Relaxed structures from a DFT study of a vacancy of S beside a vacancy of S across the layer in free-standing monolayer 2H-WS2

They can include metastable forms and reference structures, such as a clean host or a free molecule. Learned potentials proposed many of the starting structures, and made any amorphous part.

A slab (S70W36, charge -2), relaxed in HSE06:
106
Lattice="18.9535 0 0 -9.4768 16.4142 0 0 0 19" pbc="T T F"
S 3.121 1.843 7.928
S 6.31 1.828 7.943
S 9.477 1.823 7.946
S 12.645 1.82 7.942
S 15.834 1.804 7.917
S 14.234 4.544 7.948
S 4.743 4.559 7.946
S 7.904 4.563 7.945
S 11.065 4.56 7.945
S -3.141 7.248 7.947
S 3.153 7.26 7.945
S 6.322 7.303 7.946
S 9.484 7.308 7.947
S 12.645 7.296 7.947
S -4.743 10.032 7.949
S -1.581 10.003 7.947
S 1.575 10.003 7.946
S 4.74 10.029 7.948
S 7.902 10.057 7.946
S 11.056 10.058 7.947
S -6.346 12.819 7.948
S -3.17 12.765 7.947
S -0.007 12.751 7.946
S 3.154 12.756 7.945
S 6.33 12.8 7.946
S -4.752 15.52 7.942
S -1.587 15.499 7.944
S 1.571 15.495 7.944
S 4.722 15.497 7.935
S 7.918 15.611 7.931
S -1.531 4.403 7.966
S 1.569 4.436 7.96
S 0.005 7.228 7.953
S 9.477 12.826 7.95
S -7.98 15.661 7.964
W 6.31 0.002 9.501
W 15.765 0.01 9.5
W 3.163 0.064 9.501
W -0.127 0.276 9.5
W 17.432 2.49 9.5
W 1.523 2.584 9.501
W 4.73 2.741 9.501
W 7.895 2.736 9.501
W 11.063 2.732 9.5
W 14.231 2.721 9.5
W 0.022 5.379 9.501
W 3.155 5.43 9.501
W 15.825 5.411 9.501
W 6.325 5.476 9.501
W 9.484 5.477 9.501
W 12.648 5.466 9.501
W -4.723 8.193 9.501
W -1.571 8.167 9.501
W 1.576 8.171 9.501
W 4.733 8.197 9.501
W 7.902 8.225 9.501
W 11.064 8.223 9.501
W -3.159 10.934 9.501
W -0.004 10.922 9.501
W 3.153 10.93 9.501
W -6.323 10.975 9.501
W 6.32 10.965 9.5
W 9.478 10.982 9.5
W -4.75 13.698 9.501
W -1.586 13.672 9.501
W 1.572 13.668 9.5
W 4.733 13.683 9.5
W 7.903 13.743 9.5
W -7.924 13.766 9.501
W -0.006 16.41 9.501
W 3.153 16.408 9.5
S -1.532 4.403 11.035
S 1.569 4.436 11.042
S 0.005 7.228 11.049
S -7.981 15.661 11.037
S 3.121 1.843 11.074
S 6.31 1.828 11.059
S 9.477 1.823 11.056
S 12.645 1.82 11.058
S 15.834 1.804 11.083
S 14.234 4.544 11.053
S 4.744 4.559 11.057
S 7.904 4.563 11.057
S 11.065 4.559 11.056
S -3.141 7.247 11.055
S 3.153 7.26 11.057
S 6.322 7.303 11.056
S 9.484 7.309 11.055
S 12.645 7.296 11.055
S -4.743 10.031 11.052
S -1.581 10.003 11.054
S 1.575 10.003 11.055
S 4.74 10.03 11.054
S 7.902 10.057 11.055
S 11.056 10.058 11.054
S -6.346 12.819 11.053
S -3.17 12.765 11.055
S -0.007 12.751 11.056
S 3.154 12.757 11.055
S 6.33 12.8 11.055
S 9.476 12.826 11.05
S -4.752 15.52 11.06
S -1.587 15.499 11.057
S 1.572 15.495 11.056
S 4.722 15.498 11.065
S 7.918 15.611 11.07

A slab (S70W36, charge -2, net moment 2 μB), relaxed in HSE06:
106
Lattice="18.9535 0 0 -9.4768 16.4142 0 0 0 19" pbc="T T F"
S 3.06 1.834 7.941
S 6.286 1.825 7.945
S 9.477 1.825 7.947
S 12.667 1.825 7.945
S 15.894 1.835 7.941
S -1.539 4.467 7.941
S 1.539 4.467 7.942
S 4.717 4.547 7.947
S 14.236 4.547 7.947
S 7.89 4.555 7.945
S 11.063 4.555 7.945
S -3.145 7.266 7.945
S 0 7.262 7.949
S 3.145 7.266 7.945
S 6.31 7.29 7.945
S 9.476 7.295 7.945
S 12.643 7.29 7.945
S -4.74 10.029 7.947
S -1.579 10.022 7.945
S 1.579 10.022 7.945
S 4.74 10.029 7.947
S 7.897 10.039 7.945
S 11.056 10.039 7.945
S -6.335 12.793 7.945
S -3.166 12.77 7.945
S 0 12.766 7.945
S 3.166 12.77 7.945
S 6.336 12.792 7.945
S 9.477 12.79 7.947
S -4.767 15.518 7.949
S -1.587 15.506 7.945
S 1.587 15.506 7.945
S 4.767 15.518 7.949
S -7.956 15.583 7.941
S 7.956 15.583 7.941
W 3.112 0.026 9.5
W 6.302 0.002 9.5
W 9.477 -0.001 9.5
W 12.652 0.002 9.5
W 15.841 0.027 9.5
W 0 0.168 9.5
W -1.434 2.651 9.5
W 1.434 2.65 9.5
W 4.693 2.73 9.5
W 7.883 2.73 9.5
W 11.07 2.731 9.5
W 14.26 2.731 9.5
W -3.133 5.434 9.5
W 0 5.417 9.5
W 3.132 5.433 9.5
W 6.306 5.464 9.5
W 9.477 5.467 9.5
W 12.648 5.464 9.5
W -4.728 8.196 9.5
W -1.574 8.192 9.5
W 1.574 8.192 9.5
W 4.727 8.196 9.5
W 7.894 8.208 9.5
W 11.059 8.208 9.5
W -3.159 10.942 9.5
W 0 10.938 9.5
W 3.159 10.942 9.5
W -6.321 10.957 9.5
W 6.321 10.957 9.5
W 9.477 10.956 9.5
W -7.916 13.72 9.5
W -4.748 13.69 9.5
W -1.583 13.68 9.5
W 1.583 13.68 9.5
W 4.749 13.69 9.5
W 7.916 13.72 9.499
S 3.059 1.834 11.059
S 6.286 1.825 11.055
S 9.477 1.825 11.053
S 12.668 1.825 11.055
S 15.894 1.834 11.059
S -1.539 4.468 11.059
S 1.539 4.467 11.059
S 4.717 4.547 11.053
S 14.236 4.547 11.053
S 7.89 4.554 11.055
S 11.063 4.555 11.055
S -3.145 7.266 11.055
S 0 7.262 11.051
S 3.145 7.266 11.055
S 6.311 7.29 11.055
S 9.477 7.295 11.055
S 12.643 7.29 11.055
S -4.74 10.029 11.053
S -1.579 10.022 11.055
S 1.58 10.022 11.055
S 4.74 10.03 11.053
S 7.897 10.039 11.054
S 11.056 10.039 11.055
S -6.336 12.793 11.055
S -3.166 12.77 11.055
S 0 12.766 11.055
S 3.166 12.77 11.055
S 6.336 12.793 11.054
S 9.477 12.79 11.053
S -4.767 15.518 11.051
S -1.586 15.506 11.055
S 1.587 15.506 11.055
S 4.767 15.518 11.05
S -7.957 15.583 11.059
S 7.957 15.583 11.058

A slab (S70W36), relaxed in rev-vdW-DF2:
106
Lattice="19.0394 0 0 -9.5197 16.4886 0 0 0 19" pbc="T T F"
S 3.057 1.848 7.93
S 6.314 1.837 7.926
S 9.52 1.836 7.929
S 12.726 1.837 7.928
S 15.982 1.848 7.932
S -1.543 4.471 7.931
S 1.542 4.471 7.93
S 4.742 4.57 7.925
S 7.927 4.577 7.926
S 11.113 4.577 7.927
S 14.298 4.569 7.928
S -3.162 7.297 7.927
S 0 7.292 7.929
S 3.161 7.297 7.926
S 6.341 7.325 7.926
S 9.52 7.328 7.927
S 12.699 7.324 7.927
S -4.763 10.074 7.929
S -1.588 10.065 7.928
S 1.588 10.065 7.928
S 4.763 10.075 7.929
S 7.934 10.084 7.927
S 11.106 10.083 7.927
S -3.184 12.829 7.928
S 0 12.825 7.929
S 3.184 12.83 7.93
S 9.519 12.845 7.928
S -6.368 12.85 7.927
S 6.368 12.851 7.928
S -4.791 15.59 7.929
S -1.596 15.579 7.929
S 1.597 15.58 7.93
S 4.791 15.591 7.932
S -8.006 15.665 7.931
S 8.005 15.665 7.932
W 3.122 0.03 9.5
W 6.326 0.009 9.499
W 9.52 0.003 9.5
W 12.714 0.008 9.502
W 15.917 0.03 9.502
W 0 0.195 9.501
W -1.418 2.651 9.501
W 1.418 2.651 9.499
W 4.713 2.747 9.499
W 7.918 2.746 9.499
W 11.122 2.746 9.501
W 14.327 2.747 9.502
W 0 5.437 9.5
W -3.148 5.456 9.501
W 3.148 5.456 9.499
W 6.335 5.49 9.499
W 9.52 5.494 9.5
W 12.704 5.49 9.501
W -4.75 8.232 9.501
W -1.584 8.222 9.5
W 1.583 8.222 9.499
W 4.75 8.232 9.499
W 7.931 8.246 9.5
W 11.109 8.246 9.501
W -6.352 11.007 9.5
W -3.176 10.991 9.5
W 0 10.986 9.5
W 3.176 10.991 9.5
W 6.352 11.007 9.501
W 9.52 11.005 9.501
W -1.592 13.744 9.5
W 1.592 13.744 9.501
W -7.955 13.782 9.501
W -4.778 13.754 9.5
W 4.778 13.754 9.502
W 7.956 13.782 9.502
S 3.057 1.848 11.069
S 6.313 1.838 11.072
S 9.519 1.836 11.071
S 12.726 1.838 11.075
S 15.983 1.848 11.071
S -1.542 4.472 11.07
S 1.543 4.472 11.068
S 4.742 4.57 11.072
S 7.926 4.577 11.073
S 11.112 4.577 11.074
S 14.298 4.57 11.075
S -3.161 7.297 11.074
S 0 7.293 11.07
S 3.161 7.297 11.072
S 6.34 7.324 11.073
S 9.52 7.328 11.074
S 12.699 7.324 11.074
S -4.763 10.075 11.071
S -1.588 10.065 11.071
S 1.587 10.064 11.071
S 4.763 10.074 11.071
S 7.934 10.083 11.074
S 11.106 10.083 11.074
S -3.184 12.83 11.071
S 0 12.824 11.071
S 3.184 12.829 11.072
S 6.368 12.85 11.075
S 9.52 12.845 11.075
S -6.367 12.851 11.073
S -4.791 15.591 11.07
S -1.597 15.579 11.071
S 1.596 15.579 11.072
S 4.791 15.59 11.072
S -8.005 15.666 11.07
S 8.006 15.665 11.071

A slab (S70W36, charge -1, net moment 1 μB), relaxed in rev-vdW-DF2:
106
Lattice="19.0394 0 0 -9.5197 16.4886 0 0 0 19" pbc="T T F"
S 3.098 1.841 7.917
S 6.326 1.835 7.925
S 9.519 1.833 7.928
S 12.712 1.834 7.925
S 15.941 1.837 7.916
S -1.55 4.453 7.938
S 1.552 4.457 7.937
S 4.748 4.571 7.927
S 7.929 4.579 7.927
S 11.11 4.579 7.927
S 14.293 4.569 7.928
S -3.161 7.291 7.927
S 0 7.274 7.934
S 3.161 7.292 7.927
S 6.342 7.329 7.928
S 9.52 7.335 7.928
S 12.697 7.328 7.928
S -4.764 10.075 7.93
S -1.587 10.056 7.929
S 1.585 10.057 7.928
S 4.762 10.076 7.93
S 7.934 10.094 7.928
S 11.104 10.094 7.928
S -3.182 12.824 7.929
S -0.001 12.817 7.928
S 3.179 12.824 7.929
S -6.369 12.861 7.928
S 6.366 12.859 7.928
S 9.519 12.866 7.93
S -4.778 15.586 7.926
S -1.593 15.573 7.928
S 1.59 15.573 7.928
S 4.774 15.584 7.925
S -8.001 15.69 7.932
S 7.995 15.687 7.93
W 3.151 0.034 9.5
W 6.334 0.004 9.5
W 9.518 -0.001 9.5
W 12.703 0.003 9.5
W 15.884 0.03 9.5
W -0.01 0.249 9.5
W -1.483 2.591 9.5
W 1.484 2.602 9.5
W 4.732 2.744 9.5
W 7.923 2.745 9.5
W 11.116 2.745 9.5
W 14.307 2.742 9.5
W 0.001 5.415 9.5
W 15.889 5.449 9.5
W 3.152 5.451 9.5
W 6.34 5.493 9.5
W 9.52 5.498 9.5
W 12.7 5.492 9.5
W -4.749 8.232 9.5
W -1.582 8.214 9.5
W 1.581 8.215 9.5
W 4.749 8.233 9.5
W 7.931 8.254 9.5
W 11.108 8.254 9.5
W -6.351 11.015 9.5
W -3.174 10.987 9.5
W -0.001 10.978 9.5
W 3.172 10.986 9.5
W 6.35 11.014 9.5
W 9.519 11.02 9.5
W -1.591 13.738 9.5
W 1.588 13.738 9.5
W -7.954 13.802 9.5
W -4.771 13.754 9.5
W 4.768 13.753 9.5
W 7.951 13.801 9.5
S 3.098 1.841 11.082
S 6.326 1.835 11.074
S 9.519 1.833 11.071
S 12.712 1.834 11.075
S 15.94 1.837 11.084
S -1.55 4.453 11.062
S 1.552 4.457 11.063
S 4.748 4.571 11.072
S 7.929 4.58 11.073
S 11.11 4.579 11.073
S 14.293 4.569 11.072
S -3.161 7.291 11.072
S 0 7.274 11.066
S 3.161 7.292 11.072
S 6.342 7.329 11.072
S 9.52 7.335 11.072
S 12.697 7.328 11.072
S -4.764 10.076 11.07
S -1.587 10.056 11.071
S 1.585 10.056 11.071
S 4.762 10.076 11.07
S 7.934 10.094 11.072
S 11.104 10.094 11.072
S -3.182 12.824 11.071
S -0.001 12.817 11.072
S 3.179 12.824 11.072
S -6.369 12.861 11.072
S 6.366 12.86 11.073
S 9.519 12.866 11.07
S -4.778 15.586 11.074
S -1.593 15.573 11.072
S 1.59 15.573 11.072
S 4.774 15.584 11.075
S -8.001 15.69 11.068
S 7.995 15.687 11.07

A slab (S70W36, charge -2), relaxed in rev-vdW-DF2:
106
Lattice="19.0394 0 0 -9.5197 16.4886 0 0 0 19" pbc="T T F"
S 3.129 1.849 7.912
S 6.336 1.834 7.924
S 9.519 1.831 7.929
S 12.702 1.827 7.924
S 15.907 1.815 7.901
S -1.54 4.425 7.949
S 1.572 4.454 7.942
S 4.761 4.577 7.928
S 7.937 4.583 7.927
S 11.115 4.579 7.928
S 14.298 4.564 7.931
S -3.154 7.282 7.928
S 0.004 7.263 7.935
S 3.165 7.293 7.926
S 6.349 7.335 7.928
S 9.525 7.341 7.93
S 12.702 7.329 7.93
S -4.763 10.077 7.932
S -1.588 10.05 7.928
S 1.583 10.05 7.928
S 4.761 10.075 7.93
S 7.937 10.103 7.929
S 11.107 10.104 7.93
S -3.182 12.822 7.928
S -0.006 12.81 7.928
S 3.169 12.815 7.927
S -6.372 12.875 7.929
S 6.358 12.859 7.927
S 9.519 12.886 7.934
S -4.773 15.588 7.923
S -1.594 15.569 7.926
S 1.58 15.566 7.927
S 4.747 15.569 7.917
S -8.014 15.727 7.946
S 7.96 15.684 7.918
W 6.338 0.001 9.5
W 15.839 0.013 9.5
W 3.177 0.058 9.5
W -0.109 0.286 9.5
W 17.515 2.509 9.5
W 1.522 2.595 9.5
W 4.75 2.749 9.5
W 7.928 2.746 9.5
W 11.114 2.742 9.5
W 14.294 2.732 9.5
W -3.141 5.439 9.5
W 0.02 5.406 9.5
W 3.164 5.455 9.5
W 6.35 5.499 9.5
W 9.526 5.501 9.5
W 12.705 5.49 9.5
W -4.743 8.231 9.5
W -1.578 8.208 9.5
W 1.582 8.211 9.5
W 4.751 8.234 9.5
W 7.936 8.261 9.5
W 11.114 8.259 9.5
W -6.349 11.025 9.5
W -3.172 10.985 9.5
W -0.003 10.973 9.5
W 3.167 10.981 9.5
W 6.347 11.017 9.5
W 9.52 11.033 9.5
W -1.592 13.735 9.5
W 1.58 13.731 9.5
W 4.755 13.747 9.5
W -7.954 13.828 9.5
W -4.768 13.758 9.5
W 7.937 13.807 9.5
W -0.006 16.484 9.5
W 3.169 16.483 9.5
S 3.129 1.849 11.088
S 6.336 1.834 11.076
S 9.519 1.831 11.072
S 12.702 1.827 11.076
S 15.907 1.815 11.099
S -1.54 4.425 11.051
S 1.571 4.454 11.058
S 4.761 4.577 11.072
S 7.937 4.583 11.073
S 11.115 4.579 11.072
S 14.298 4.564 11.069
S -3.155 7.282 11.072
S 0.004 7.263 11.065
S 3.165 7.293 11.074
S 6.349 7.335 11.072
S 9.525 7.341 11.071
S 12.702 7.329 11.071
S -4.763 10.077 11.068
S -1.588 10.05 11.072
S 1.583 10.051 11.072
S 4.761 10.075 11.07
S 7.937 10.103 11.071
S 11.107 10.104 11.07
S -3.182 12.822 11.072
S -0.006 12.81 11.072
S 3.169 12.815 11.073
S -6.372 12.875 11.071
S 6.358 12.86 11.073
S 9.519 12.886 11.066
S -4.773 15.588 11.077
S -1.594 15.569 11.074
S 1.58 15.566 11.073
S 4.747 15.569 11.083
S -8.014 15.727 11.054
S 7.96 15.684 11.082
